Relaxed structures: P42/mnm ZnF2(101) on Pbam Ca2SnO4(010)

2 cells of ZnF2(101) on 3 of Ca2SnO4(010), with [10-1] along [100]; the film is strained by +4.7% and +2.0% in the plane and −3.5% along its normal. The learned potential PET-MAD placed the film on the substrate, for up to three pairs of terminations. DFT then relaxed up to 6 Å on each side of the interface, with the rest of the substrate held and the rest of the film rigid, and the same atoms of each slab alone.

The interface (24 Ca, 56 F, 48 O, 12 Sn and 28 Zn atoms), relaxed in r2SCAN+rVV10:
168
Lattice="0 5.7479 0 -9.8038 0 0 0 0 50.4" pbc="T T F"
O -6.536 1.084 7.28
O -3.268 1.084 7.28
O 0 1.084 7.28
Sn -8.171 5.712 7.892
Sn -4.903 5.712 7.892
Sn -1.635 5.712 7.892
O -6.536 4.421 8.259
O -3.268 4.421 8.259
O 0 4.421 8.259
Ca -6.536 2.467 9.462
Ca -3.268 2.467 9.462
Ca 0 2.467 9.462
O -8.171 0.795 9.716
O -4.904 0.795 9.716
O -1.635 0.795 9.716
O -8.172 3.655 10.728
O -4.904 3.655 10.728
O -1.636 3.655 10.728
Ca -6.537 5.342 10.914
Ca -3.269 5.342 10.914
Ca -0.001 5.342 10.914
O -6.536 1.569 12.16
O -3.268 1.569 12.16
O 0 1.569 12.16
Sn -8.17 2.874 12.602
Sn -4.902 2.874 12.602
Sn -1.634 2.874 12.602
O -6.536 4.179 13.077
O -3.268 4.179 13.077
O 0 4.179 13.077
Ca -6.536 0.403 14.36
Ca -3.268 0.403 14.36
Ca 0 0.403 14.36
O -8.17 2.088 14.472
O -4.902 2.088 14.472
O -1.634 2.088 14.472
O -8.17 4.962 15.571
O -4.902 4.962 15.571
O -1.634 4.962 15.571
Ca -6.536 3.277 15.683
Ca -3.268 3.277 15.683
Ca 0 3.277 15.683
O -6.536 1.305 16.967
O -3.268 1.305 16.967
O 0 1.305 16.967
Sn -8.17 0 17.442
Sn -4.902 0 17.442
Sn -1.634 0 17.442
O -6.536 4.443 17.917
O -3.268 4.443 17.917
O 0 4.443 17.917
Ca -6.536 2.471 19.201
Ca -3.268 2.471 19.201
Ca 0 2.471 19.201
O -8.17 0.786 19.312
O -4.902 0.786 19.312
O -1.634 0.786 19.312
O -8.181 3.666 20.414
O -4.895 3.657 20.388
O -1.631 3.663 20.397
Ca -6.531 5.346 20.511
Ca -3.268 5.345 20.503
Ca -0.005 5.351 20.524
O -6.532 1.58 21.779
O -3.26 1.578 21.778
O -0.017 1.582 21.822
Sn -8.149 2.884 22.274
Sn -4.895 2.884 22.26
Sn -1.66 2.879 22.262
O -6.503 4.196 22.709
O -3.267 4.213 22.723
O -0.037 4.188 22.762
Ca -6.514 0.398 24.015
Ca -3.273 0.403 24.011
Ca -0.016 0.45 24.03
O -8.159 2.089 24.118
O -4.868 2.111 24.111
O -1.691 2.127 24.165
Ca -0.026 3.395 25.104
O -8.129 4.89 25.066
Ca -6.402 3.286 25.441
O -4.853 5.081 25.426
O -1.66 5.112 25.382
Ca -3.252 3.396 25.507
F -6.792 1.22 26.326
F -9.691 1.513 26.529
F -4.673 2.366 26.753
Zn -8.207 5.618 26.756
Zn -4.954 0.43 26.987
F -9.651 4.21 27.256
Zn -1.637 5.435 27.265
F -7.226 3.693 27.816
F -2.428 3.657 27.866
F -3.209 0.616 28.039
Zn -8.802 2.606 27.999
F -8.094 0.775 28.43
F -5.542 5.435 28.857
F -0.907 5.436 29.188
F -5.195 2.456 29.328
F -0.318 2.421 29.354
Zn -1.894 3.713 29.809
Zn -6.443 3.835 29.802
Zn -4.213 0.895 29.884
Zn -9.145 0.732 30.065
F -7.674 2.043 30.634
F -2.708 2.011 30.607
F -8.151 4.777 30.581
F -3.372 4.87 30.596
F -5.207 0.731 31.689
F -0.305 0.731 31.689
F -5.82 3.605 31.688
F -0.918 3.605 31.688
Zn -6.742 1.912 32.413
Zn -1.84 1.912 32.413
Zn -9.19 4.787 32.412
Zn -4.288 4.787 32.412
F -7.657 0.219 33.137
F -2.756 0.219 33.137
F -8.271 3.096 33.138
F -3.369 3.096 33.138
F -5.82 1.828 34.201
F -0.918 1.828 34.201
F -5.207 4.703 34.203
F -0.305 4.703 34.203
Zn -6.742 0.136 34.926
Zn -1.84 0.136 34.926
Zn -9.19 3.01 34.926
Zn -4.288 3.01 34.926
F -7.657 4.19 35.65
F -2.756 4.19 35.65
F -8.271 1.319 35.651
F -3.369 1.319 35.651
F -5.82 0.052 36.715
F -0.918 0.052 36.715
F -5.207 2.926 36.716
F -0.305 2.926 36.716
Zn -9.19 1.234 37.439
Zn -4.288 1.234 37.439
Zn -6.742 4.107 37.44
Zn -1.84 4.107 37.44
F -7.657 2.414 38.163
F -2.756 2.414 38.163
F -8.271 5.291 38.165
F -3.369 5.291 38.165
F -5.216 1.143 39.232
F -0.314 1.143 39.232
F -5.813 4.017 39.231
F -0.911 4.017 39.231
Zn -6.701 2.335 39.965
Zn -1.799 2.335 39.965
Zn -9.232 5.208 39.963
Zn -4.331 5.208 39.963
F -7.682 0.654 40.575
F -2.78 0.654 40.575
F -8.249 3.531 40.578
F -3.347 3.531 40.578
F -5.755 2.176 41.795
F -0.853 2.176 41.795
F -5.276 5.054 41.794
F -0.374 5.054 41.794
Zn -6.899 0.427 42.39
Zn -1.997 0.427 42.39
Zn -9.037 3.305 42.389
Zn -4.135 3.305 42.389
F -8.146 1.75 43.113
F -3.244 1.75 43.113
F -7.79 4.625 43.12
F -2.889 4.625 43.12

The strained slab of P42/mnm ZnF2(101) alone (56 F and 28 Zn atoms), relaxed in r2SCAN+rVV10:
84
Lattice="0 5.7479 0 -9.8038 0 0 0 0 30.24" pbc="T T F"
F -5.688 1.406 6.931
F -0.787 1.406 6.932
F -5.344 4.28 6.931
F -0.444 4.28 6.929
Zn -9.349 2.731 7.657
Zn -4.447 2.729 7.657
Zn -6.586 5.603 7.658
Zn -1.684 5.602 7.659
F -8.203 0.972 8.255
F -3.301 0.969 8.255
F -7.729 3.844 8.254
F -2.827 3.843 8.253
F -5.232 2.495 9.47
F -0.33 2.496 9.47
F -5.798 5.369 9.469
F -0.895 5.369 9.47
Zn -9.152 0.818 10.081
Zn -4.25 0.817 10.081
Zn -6.782 3.691 10.082
Zn -1.879 3.691 10.082
F -7.668 2.008 10.812
F -2.766 2.009 10.812
F -8.262 4.884 10.811
F -3.36 4.883 10.812
F -5.207 0.736 11.881
F -0.305 0.736 11.881
F -5.821 3.609 11.88
F -0.919 3.609 11.88
Zn -6.742 1.916 12.605
Zn -1.84 1.916 12.605
Zn -9.19 4.791 12.604
Zn -4.288 4.791 12.604
F -7.658 0.223 13.328
F -2.756 0.223 13.328
F -8.271 3.1 13.33
F -3.369 3.1 13.33
F -5.821 1.832 14.393
F -0.919 1.832 14.393
F -5.207 4.707 14.395
F -0.305 4.707 14.395
Zn -6.742 0.14 15.118
Zn -1.84 0.14 15.118
Zn -9.19 3.014 15.117
Zn -4.288 3.014 15.117
F -8.271 1.323 15.843
F -3.369 1.323 15.843
F -7.658 4.194 15.842
F -2.756 4.194 15.842
F -5.821 0.056 16.906
F -0.919 0.056 16.906
F -5.207 2.93 16.908
F -0.305 2.93 16.908
Zn -9.19 1.238 17.631
Zn -4.288 1.238 17.631
Zn -6.742 4.111 17.632
Zn -1.84 4.111 17.632
F -7.658 2.418 18.355
F -2.756 2.418 18.355
F -8.271 5.295 18.357
F -3.369 5.295 18.357
F -5.217 1.147 19.423
F -0.315 1.147 19.423
F -5.813 4.021 19.423
F -0.911 4.021 19.423
Zn -6.701 2.339 20.157
Zn -1.799 2.339 20.157
Zn -9.233 5.212 20.155
Zn -4.331 5.212 20.155
F -7.683 0.658 20.767
F -2.781 0.658 20.767
F -8.249 3.535 20.77
F -3.347 3.535 20.77
F -5.755 2.18 21.987
F -0.853 2.18 21.987
F -5.276 5.058 21.986
F -0.374 5.058 21.986
Zn -6.899 0.431 22.582
Zn -1.998 0.431 22.582
Zn -9.037 3.309 22.58
Zn -4.135 3.309 22.58
F -8.146 1.754 23.305
F -3.244 1.754 23.305
F -7.791 4.629 23.311
F -2.889 4.629 23.311

The interface (24 Ca, 56 F, 48 O, 12 Sn and 28 Zn atoms), relaxed in r2SCAN+rVV10:
168
Lattice="0 5.7479 0 -9.8038 0 0 0 0 50.4" pbc="T T F"
O -8.172 3.879 7.278
O -4.905 3.879 7.278
O -1.637 3.879 7.278
Ca -6.538 5.237 7.515
Ca -3.27 5.237 7.515
Ca -0.002 5.237 7.515
O -6.536 1.515 8.584
O -3.268 1.515 8.584
O 0 1.515 8.584
Sn -8.17 2.851 9.014
Sn -4.902 2.851 9.014
Sn -1.634 2.851 9.014
O -6.537 4.139 9.594
O -3.268 4.139 9.594
O -0.001 4.139 9.594
Ca -9.803 0.41 10.835
Ca -6.535 0.41 10.835
Ca -3.267 0.41 10.835
O -8.17 2.075 10.896
O -4.902 2.075 10.896
O -1.634 2.075 10.896
O -8.171 4.96 12.013
O -4.903 4.96 12.013
O -1.635 4.96 12.013
Ca -6.536 3.277 12.109
Ca -3.268 3.277 12.109
Ca 0 3.277 12.109
O -6.536 1.305 13.392
O -3.268 1.305 13.392
O 0 1.305 13.392
Sn -8.17 0 13.868
Sn -4.902 0 13.868
Sn -1.634 0 13.868
O -6.536 4.443 14.343
O -3.268 4.443 14.343
O 0 4.443 14.343
Ca -6.536 2.471 15.626
Ca -3.268 2.471 15.626
Ca 0 2.471 15.626
O -8.17 0.786 15.738
O -4.902 0.786 15.738
O -1.634 0.786 15.738
O -8.17 3.66 16.837
O -4.902 3.66 16.837
O -1.634 3.66 16.837
Ca -6.536 5.345 16.949
Ca -3.268 5.345 16.949
Ca 0 5.345 16.949
O -6.536 1.569 18.233
O -3.268 1.569 18.233
O 0 1.569 18.233
Sn -8.17 2.874 18.708
Sn -4.902 2.874 18.708
Sn -1.634 2.874 18.708
O -6.536 4.179 19.183
O -3.268 4.179 19.183
O 0 4.179 19.183
Ca -3.258 0.378 20.424
Ca -6.531 0.437 20.479
Ca -0.016 0.413 20.471
O -8.179 2.1 20.566
O -4.877 2.096 20.579
O -1.65 2.092 20.582
O -8.186 5.009 21.643
O -4.859 4.986 21.645
Ca -6.537 3.333 21.674
Ca -0.004 3.295 21.744
O -1.667 4.971 21.691
Ca -3.264 3.24 21.896
O -6.522 1.325 22.979
O -0.023 1.306 23.091
O -3.231 1.287 23.316
Sn -8.185 0.025 23.538
Sn -4.899 5.716 23.535
Sn -1.622 5.663 23.605
O -6.544 4.452 23.834
O -9.789 4.393 23.882
O -3.306 4.414 24.033
Ca -6.512 2.577 24.985
Ca -0.037 2.567 25.215
O -5.177 0.746 25.4
O -8.085 0.933 25.375
O -1.32 0.752 25.481
Ca -3.271 1.76 25.73
F -8.118 3.947 26.023
F -1.913 3.367 26.531
Zn -6.644 0.281 26.599
F -6.605 2.209 27.244
F -3.021 0.041 27.281
Zn -0.937 0.292 27.256
Zn -3.495 4.065 27.705
Zn -8.128 3.361 27.793
F -5.488 4.671 27.794
F -4.041 2.247 27.942
F -9.358 1.778 27.962
F -9.72 4.632 28.161
F -7.163 0.291 29.061
F -1.657 0.642 29.246
F -2.463 3.572 29.337
F -7.46 3.331 29.546
Zn -3.325 1.763 29.806
Zn -8.404 1.58 29.913
Zn -0.914 4.622 29.95
Zn -5.914 4.688 29.858
F -4.316 0.072 30.476
F -0.061 2.832 30.606
F -4.9 2.973 30.567
F -9.263 5.718 30.707
F -7.373 1.631 31.685
F -2.471 1.631 31.685
F -6.759 4.506 31.687
F -1.857 4.506 31.687
Zn -5.84 2.813 32.41
Zn -0.939 2.813 32.41
Zn -8.294 5.686 32.41
Zn -3.392 5.686 32.41
F -4.921 1.122 33.135
F -0.019 1.122 33.135
F -9.21 3.993 33.134
F -4.308 3.993 33.134
F -6.759 2.729 34.2
F -1.857 2.729 34.2
F -7.373 5.603 34.199
F -2.471 5.603 34.199
Zn -5.84 1.036 34.923
Zn -0.939 1.036 34.923
Zn -8.294 3.91 34.924
Zn -3.392 3.91 34.924
F -9.21 2.217 35.647
F -4.308 2.217 35.647
F -4.921 5.094 35.649
F -0.019 5.094 35.649
F -6.759 0.953 36.713
F -1.857 0.953 36.713
F -7.373 3.826 36.712
F -2.471 3.826 36.712
Zn -8.294 2.134 37.437
Zn -3.392 2.134 37.437
Zn -5.84 5.008 37.436
Zn -0.939 5.008 37.436
F -9.21 0.44 38.161
F -4.308 0.44 38.161
F -4.921 3.317 38.162
F -0.019 3.317 38.162
F -7.365 2.043 39.228
F -2.463 2.043 39.228
F -6.769 4.917 39.229
F -1.867 4.917 39.229
Zn -8.253 0.361 39.963
Zn -3.351 0.361 39.963
Zn -5.883 3.234 39.961
Zn -0.981 3.234 39.961
F -9.801 1.558 40.575
F -4.899 1.558 40.575
F -9.235 4.429 40.572
F -4.333 4.429 40.572
F -7.307 0.202 41.792
F -2.405 0.202 41.792
F -6.828 3.08 41.791
F -1.926 3.08 41.791
Zn -5.687 1.331 42.386
Zn -0.785 1.331 42.386
Zn -8.451 4.202 42.387
Zn -3.55 4.202 42.387
F -9.343 2.651 43.117
F -4.441 2.651 43.117
F -9.698 5.524 43.11
F -4.796 5.524 43.11

The interface (24 Ca, 56 F, 48 O, 12 Sn and 28 Zn atoms), relaxed in r2SCAN+rVV10:
168
Lattice="0 5.7479 0 -9.8038 0 0 0 0 50.4" pbc="T T F"
O -8.17 0.706 7.338
O -4.902 0.706 7.338
O -1.634 0.706 7.338
Ca -6.535 2.175 7.34
Ca -3.267 2.175 7.34
Ca 0.001 2.175 7.34
O -8.17 3.589 8.317
O -4.902 3.589 8.317
O -1.634 3.589 8.317
Ca -6.535 5.294 8.466
Ca -3.267 5.294 8.466
Ca 0 5.294 8.466
O -6.537 1.556 9.786
O -3.269 1.556 9.786
O -0.001 1.556 9.786
Sn -8.17 2.86 10.222
Sn -4.902 2.86 10.222
Sn -1.634 2.86 10.222
O -6.536 4.165 10.696
O -3.268 4.165 10.696
O 0 4.165 10.696
Ca -6.536 0.403 11.979
Ca -3.268 0.403 11.979
Ca 0 0.403 11.979
O -8.17 2.088 12.09
O -4.902 2.088 12.09
O -1.634 2.088 12.09
O -8.17 4.962 13.19
O -4.902 4.962 13.19
O -1.634 4.962 13.19
Ca -6.536 3.277 13.301
Ca -3.268 3.277 13.301
Ca 0 3.277 13.301
O -6.536 1.305 14.585
O -3.268 1.305 14.585
O 0 1.305 14.585
Sn -8.17 0 15.06
Sn -4.902 0 15.06
Sn -1.634 0 15.06
O -6.536 4.443 15.535
O -3.268 4.443 15.535
O 0 4.443 15.535
Ca -6.536 2.471 16.819
Ca -3.268 2.471 16.819
Ca 0 2.471 16.819
O -8.17 0.786 16.931
O -4.902 0.786 16.931
O -1.634 0.786 16.931
O -8.17 3.66 18.03
O -4.902 3.66 18.03
O -1.634 3.66 18.03
Ca -6.536 5.345 18.142
Ca -3.268 5.345 18.142
Ca 0 5.345 18.142
O -6.536 1.569 19.425
O -3.268 1.569 19.425
O 0 1.569 19.425
Sn -8.17 2.874 19.9
Sn -4.902 2.874 19.9
Sn -1.634 2.874 19.9
O -9.788 4.177 20.344
O -6.541 4.188 20.344
O -3.276 4.172 20.343
Ca -9.77 0.399 21.605
Ca -6.549 0.392 21.632
Ca -3.28 0.412 21.556
O -8.156 2.096 21.781
O -4.913 2.095 21.778
O -1.629 2.085 21.765
O -1.609 4.974 22.671
O -4.933 4.993 22.799
O -8.157 4.888 22.93
Ca -3.266 3.317 22.984
Ca -0.013 3.25 23.04
Ca -6.512 3.249 23.1
O -9.78 1.235 24.139
O -6.553 1.284 24.29
O -3.236 1.396 24.259
Sn -1.667 0.077 24.48
Sn -4.842 0.086 24.637
Sn -8.168 0.031 24.725
O -3.197 4.595 24.962
O -0.218 4.606 25.218
O -6.443 4.641 25.339
F -8.475 0.143 26.737
F -4.457 0.387 26.671
F -9.223 2.675 26.689
F -4.651 2.955 26.758
Zn -0.443 4.272 27.131
Zn -5.705 4.511 27.224
Zn -3.234 1.846 27.386
Zn -7.918 1.759 27.686
F -1.679 0.71 27.801
F -2.111 3.488 27.961
F -6.461 0.62 28.165
F -7.136 3.53 28.183
F -9.621 4.801 28.975
F -4.653 4.735 29.055
F -4.004 1.878 29.234
F -9.045 1.924 29.298
Zn -0.798 0.712 29.73
Zn -3.148 3.618 29.805
Zn -5.535 0.653 29.871
Zn -8.084 3.634 29.919
F -1.65 2.424 30.538
F -2.26 5.311 30.523
F -6.55 2.393 30.568
F -7.153 5.295 30.584
F -9.63 0.814 31.628
F -4.728 0.814 31.628
F -9.017 3.688 31.629
F -4.115 3.688 31.629
Zn -5.649 2.507 32.353
Zn -0.748 2.507 32.353
Zn -8.098 5.381 32.352
Zn -3.196 5.381 32.352
F -7.178 1.324 33.078
F -2.276 1.324 33.078
F -6.565 4.2 33.077
F -1.663 4.2 33.077
F -9.63 2.591 34.141
F -4.728 2.591 34.141
F -9.017 5.464 34.143
F -4.115 5.464 34.143
Zn -8.098 1.409 34.866
Zn -3.196 1.409 34.866
Zn -5.649 4.284 34.866
Zn -0.748 4.284 34.866
F -6.565 0.229 35.59
F -1.663 0.229 35.59
F -7.178 3.1 35.592
F -2.276 3.1 35.592
F -9.017 1.493 36.656
F -4.115 1.493 36.656
F -9.63 4.367 36.655
F -4.728 4.367 36.655
Zn -5.649 0.312 37.38
Zn -0.748 0.312 37.38
Zn -8.098 3.186 37.379
Zn -3.196 3.186 37.379
F -6.565 2.005 38.103
F -1.663 2.005 38.103
F -7.178 4.877 38.105
F -2.276 4.877 38.105
F -9.622 0.403 39.171
F -4.721 0.403 39.171
F -9.026 3.276 39.172
F -4.124 3.276 39.172
Zn -5.609 2.084 39.905
Zn -0.707 2.084 39.905
Zn -8.14 4.959 39.904
Zn -3.238 4.959 39.904
F -7.156 0.888 40.518
F -2.255 0.888 40.518
F -6.59 3.765 40.515
F -1.688 3.765 40.515
F -9.564 2.244 41.735
F -4.662 2.244 41.735
F -9.085 5.114 41.734
F -4.183 5.114 41.734
Zn -7.945 1.114 42.329
Zn -3.043 1.114 42.329
Zn -5.807 3.992 42.33
Zn -0.905 3.992 42.33
F -7.053 2.669 43.053
F -2.152 2.669 43.053
F -6.698 5.542 43.059
F -1.796 5.542 43.059
